Relaxed structures: Pm-3m ScRh3(100) on Fm-3m ThSe(100)

5 cells of ScRh3(100) on 4 of ThSe(100), with [02-1] along [011]; the film is strained by −3.7% and −3.7% in the plane and +4.2% along its normal. The learned potential PET-MAD placed the film on the substrate, for up to three pairs of terminations. DFT then relaxed up to 6 Å on each side of the interface, with the rest of the substrate held and the rest of the film rigid, and the same atoms of each slab alone.

The interface (45 Rh, 15 Sc, 16 Se and 16 Th atoms), relaxed in r2SCAN+rVV10:
92
Lattice="8.3811 0 0 0 8.3811 0 0 0 35.84" pbc="T T F"
Se 0.02 4.12 6.756
Se 4.21 4.12 6.756
Se 0.02 8.31 6.756
Se 4.21 8.31 6.756
Th 2.115 2.022 7.363
Th 6.306 2.022 7.363
Th 2.115 6.213 7.363
Th 6.306 6.213 7.363
Th 0.011 4.158 9.851
Th 4.202 4.158 9.851
Th 0.011 8.348 9.851
Th 4.202 8.348 9.851
Se 2.107 2.063 10.217
Se 6.298 2.063 10.217
Se 2.107 6.253 10.217
Se 6.298 6.253 10.217
Th 2.09 2.096 13.008
Th 6.287 2.093 13.036
Th 2.096 6.282 13.036
Th 6.282 6.284 13.037
Se 4.191 4.187 13.135
Se 8.378 4.191 13.135
Se 4.189 8.379 13.131
Se 8.379 8.375 13.133
Se 2.09 2.082 15.84
Se 6.284 2.082 15.944
Se 2.094 6.274 15.944
Se 6.281 6.275 15.912
Th 4.208 0.045 16.971
Th 8.356 4.126 16.969
Th 4.133 4.196 16.967
Th 0.052 8.344 16.97
Rh 6.276 2.072 18.93
Rh 2.085 6.267 18.93
Rh 2.773 0.375 19.041
Rh 0.385 1.389 19.041
Rh 3.787 2.762 19.038
Rh 1.4 3.776 19.039
Rh 7.081 4.596 19.072
Rh 4.606 5.458 19.076
Rh 7.945 7.073 19.074
Rh 5.469 7.931 19.077
Rh 7.13 0.437 21.062
Sc 4.626 1.207 21.13
Rh 2.086 2.075 21.098
Sc 7.926 2.943 21.131
Rh 5.421 3.712 21.061
Sc 2.952 4.615 21.133
Rh 0.448 5.411 21.061
Rh 3.723 7.119 21.063
Sc 1.217 7.916 21.131
Sc 6.277 6.264 21.203
Rh 2.916 0.393 23.12
Rh 0.404 1.243 23.12
Rh 6.276 2.074 23.133
Rh 3.766 2.905 23.12
Rh 1.254 3.756 23.12
Rh 7.109 4.581 23.117
Rh 4.592 5.432 23.117
Rh 2.085 6.265 23.133
Rh 7.96 7.098 23.117
Rh 5.442 7.949 23.116
Rh 7.113 0.397 25.147
Sc 4.6 1.237 25.124
Rh 2.084 2.074 25.147
Sc 7.952 2.913 25.124
Rh 5.437 3.75 25.147
Sc 2.923 4.589 25.124
Rh 0.408 5.426 25.147
Sc 6.276 6.266 25.124
Rh 3.76 7.102 25.147
Sc 1.247 7.942 25.124
Rh 2.926 0.397 27.148
Rh 0.411 1.235 27.147
Rh 6.278 2.073 27.148
Rh 3.763 2.911 27.147
Rh 1.25 3.749 27.148
Rh 7.115 4.588 27.147
Rh 4.602 5.425 27.148
Rh 2.087 6.264 27.147
Rh 7.954 7.102 27.148
Rh 5.439 7.94 27.147
Rh 7.119 0.398 29.134
Rh 2.09 2.074 29.134
Rh 5.442 3.75 29.134
Rh 0.414 5.427 29.134
Rh 3.766 7.103 29.134
Sc 4.605 1.234 29.172
Sc 7.957 2.911 29.172
Sc 2.928 4.587 29.172
Sc 6.281 6.263 29.172
Sc 1.252 7.939 29.172

The strained slab of Pm-3m ScRh3(100) alone (45 Rh and 15 Sc atoms), relaxed in r2SCAN+rVV10:
60
Lattice="8.3811 0 0 0 8.3811 0 0 0 23.04" pbc="T T F"
Rh 2.92 0.394 6.483
Rh 0.405 1.232 6.483
Rh 6.272 2.07 6.483
Rh 3.758 2.908 6.483
Rh 1.244 3.746 6.483
Rh 7.11 4.584 6.483
Rh 4.596 5.422 6.483
Rh 2.082 6.261 6.483
Rh 7.948 7.098 6.483
Rh 5.434 7.937 6.483
Sc 4.596 1.232 8.442
Sc 7.948 2.908 8.442
Sc 2.92 4.585 8.442
Sc 6.272 6.261 8.442
Sc 1.243 7.937 8.442
Rh 7.11 0.394 8.477
Rh 2.082 2.07 8.477
Rh 5.434 3.746 8.477
Rh 0.405 5.423 8.478
Rh 3.758 7.099 8.477
Rh 2.92 0.394 10.462
Rh 0.405 1.232 10.462
Rh 6.272 2.07 10.462
Rh 3.758 2.908 10.462
Rh 1.243 3.746 10.462
Rh 7.11 4.585 10.462
Rh 4.596 5.423 10.462
Rh 2.082 6.261 10.462
Rh 7.948 7.099 10.462
Rh 5.434 7.937 10.462
Rh 7.109 0.394 12.499
Sc 4.596 1.233 12.476
Rh 2.08 2.07 12.499
Sc 7.948 2.909 12.476
Rh 5.433 3.746 12.499
Sc 2.92 4.585 12.476
Rh 0.404 5.422 12.499
Sc 6.272 6.262 12.476
Rh 3.757 7.098 12.499
Sc 1.243 7.938 12.476
Rh 2.922 0.393 14.5
Rh 0.407 1.231 14.5
Rh 6.274 2.069 14.5
Rh 3.759 2.907 14.5
Rh 1.246 3.745 14.5
Rh 7.112 4.584 14.5
Rh 4.598 5.422 14.5
Rh 2.083 6.26 14.5
Rh 7.951 7.098 14.5
Rh 5.435 7.936 14.5
Rh 7.115 0.394 16.487
Sc 4.601 1.231 16.524
Rh 2.086 2.07 16.487
Sc 7.953 2.907 16.524
Rh 5.439 3.746 16.487
Sc 2.925 4.583 16.524
Rh 0.41 5.423 16.487
Sc 6.277 6.259 16.524
Rh 3.762 7.099 16.487
Sc 1.248 7.935 16.524

The interface (45 Rh, 15 Sc, 16 Se and 16 Th atoms), relaxed in r2SCAN+rVV10:
92
Lattice="8.3811 0 0 0 8.3811 0 0 0 35.84" pbc="T T F"
Se 0.02 4.12 6.974
Se 4.21 4.12 6.974
Se 0.02 8.31 6.974
Se 4.21 8.31 6.974
Th 2.115 2.022 7.581
Th 6.306 2.022 7.581
Th 2.115 6.213 7.581
Th 6.306 6.213 7.581
Th 0.011 4.158 10.069
Th 4.202 4.158 10.069
Th 0.011 8.348 10.069
Th 4.202 8.348 10.069
Se 2.107 2.063 10.435
Se 6.298 2.063 10.435
Se 2.107 6.253 10.435
Se 6.298 6.253 10.435
Se 0.011 4.154 13.035
Se 0.014 8.324 13.043
Se 4.2 8.343 13.036
Se 4.204 4.137 13.108
Th 6.3 2.048 13.4
Th 2.1 2.054 13.405
Th 2.118 6.238 13.411
Th 6.292 6.234 13.408
Th 0.003 4.115 16.067
Th 4.202 8.3 16.069
Th 8.379 8.378 16.064
Se 2.142 2.044 16.417
Se 6.263 2.055 16.407
Th 4.199 4.17 16.374
Se 2.063 6.231 16.424
Se 6.319 6.243 16.419
Rh 5.922 0.71 18.561
Rh 0.831 2.373 18.574
Rh 7.581 5.724 18.583
Rh 2.578 7.452 18.592
Sc 3.343 1.567 18.942
Sc 6.747 3.19 18.942
Rh 4.222 4.105 18.941
Sc 1.684 4.952 18.949
Sc 5.113 6.632 18.951
Sc 0.047 8.232 19.201
Rh 5.062 2.365 20.85
Rh 0.03 4.072 20.839
Rh 4.225 8.279 20.839
Rh 1.74 0.721 20.893
Rh 7.583 1.585 20.889
Rh 2.505 3.244 20.852
Rh 5.943 4.918 20.86
Rh 3.387 5.804 20.86
Rh 0.868 6.553 20.902
Rh 6.71 7.438 20.898
Rh 5.897 0.734 22.91
Sc 3.389 1.569 22.901
Rh 0.878 2.405 22.908
Sc 6.737 3.241 22.899
Rh 4.226 4.08 22.889
Sc 1.713 4.911 22.904
Rh 7.57 5.75 22.912
Sc 5.059 6.592 22.902
Rh 2.553 7.426 22.911
Sc 0.036 8.27 22.905
Rh 1.71 0.725 24.924
Rh 7.577 1.564 24.925
Rh 5.063 2.401 24.924
Rh 2.548 3.24 24.925
Rh 0.034 4.077 24.924
Rh 5.901 4.916 24.925
Rh 3.387 5.754 24.924
Rh 0.872 6.593 24.925
Rh 6.739 7.43 24.924
Rh 4.225 8.269 24.925
Rh 5.9 0.727 26.932
Sc 3.387 1.566 26.909
Rh 0.871 2.403 26.932
Sc 6.74 3.242 26.909
Rh 4.224 4.079 26.932
Sc 1.711 4.918 26.909
Rh 7.576 5.755 26.932
Sc 5.063 6.595 26.909
Rh 2.548 7.432 26.932
Sc 0.035 8.271 26.909
Rh 1.713 0.721 28.872
Rh 7.578 1.562 28.872
Rh 5.066 2.397 28.872
Rh 2.549 3.239 28.872
Rh 0.037 4.074 28.872
Rh 5.902 4.915 28.872
Rh 3.389 5.75 28.872
Rh 0.873 6.591 28.872
Rh 6.742 7.426 28.872
Rh 4.226 8.267 28.872

The strained slab of Pm-3m ScRh3(100) alone (45 Rh and 15 Sc atoms), relaxed in r2SCAN+rVV10:
60
Lattice="8.3811 0 0 0 8.3811 0 0 0 23.04" pbc="T T F"
Sc 3.405 1.459 6.394
Sc 6.757 3.135 6.394
Sc 1.729 4.811 6.393
Sc 5.082 6.487 6.394
Sc 0.053 8.164 6.395
Rh 5.919 0.62 6.581
Rh 0.891 2.298 6.581
Rh 4.243 3.973 6.581
Rh 7.596 5.649 6.581
Rh 2.568 7.325 6.581
Rh 1.729 0.62 8.528
Rh 7.596 1.458 8.528
Rh 5.081 2.296 8.528
Rh 2.567 3.135 8.529
Rh 0.053 3.973 8.529
Rh 5.92 4.811 8.529
Rh 3.405 5.649 8.529
Rh 0.891 6.487 8.528
Rh 6.758 7.325 8.528
Rh 4.243 8.163 8.529
Sc 3.405 1.459 10.537
Sc 6.758 3.135 10.537
Sc 1.729 4.811 10.537
Sc 5.082 6.487 10.537
Sc 0.053 8.163 10.537
Rh 5.92 0.62 10.574
Rh 0.891 2.296 10.574
Rh 4.243 3.973 10.574
Rh 7.596 5.649 10.574
Rh 2.567 7.325 10.574
Rh 1.729 0.62 12.578
Rh 7.596 1.459 12.579
Rh 5.081 2.296 12.578
Rh 2.567 3.135 12.579
Rh 0.053 3.973 12.578
Rh 5.919 4.812 12.579
Rh 3.405 5.649 12.578
Rh 0.891 6.488 12.579
Rh 6.757 7.325 12.578
Rh 4.243 8.164 12.579
Rh 5.918 0.622 14.586
Sc 3.405 1.461 14.563
Rh 0.89 2.298 14.586
Sc 6.758 3.138 14.563
Rh 4.242 3.974 14.586
Sc 1.729 4.814 14.563
Rh 7.595 5.651 14.586
Sc 5.082 6.49 14.563
Rh 2.566 7.327 14.586
Sc 0.053 8.166 14.563
Rh 1.732 0.616 16.526
Rh 7.596 1.458 16.526
Rh 5.084 2.293 16.526
Rh 2.568 3.134 16.526
Rh 0.055 3.969 16.526
Rh 5.92 4.81 16.526
Rh 3.408 5.645 16.526
Rh 0.892 6.486 16.526
Rh 6.76 7.321 16.526
Rh 4.244 8.163 16.526
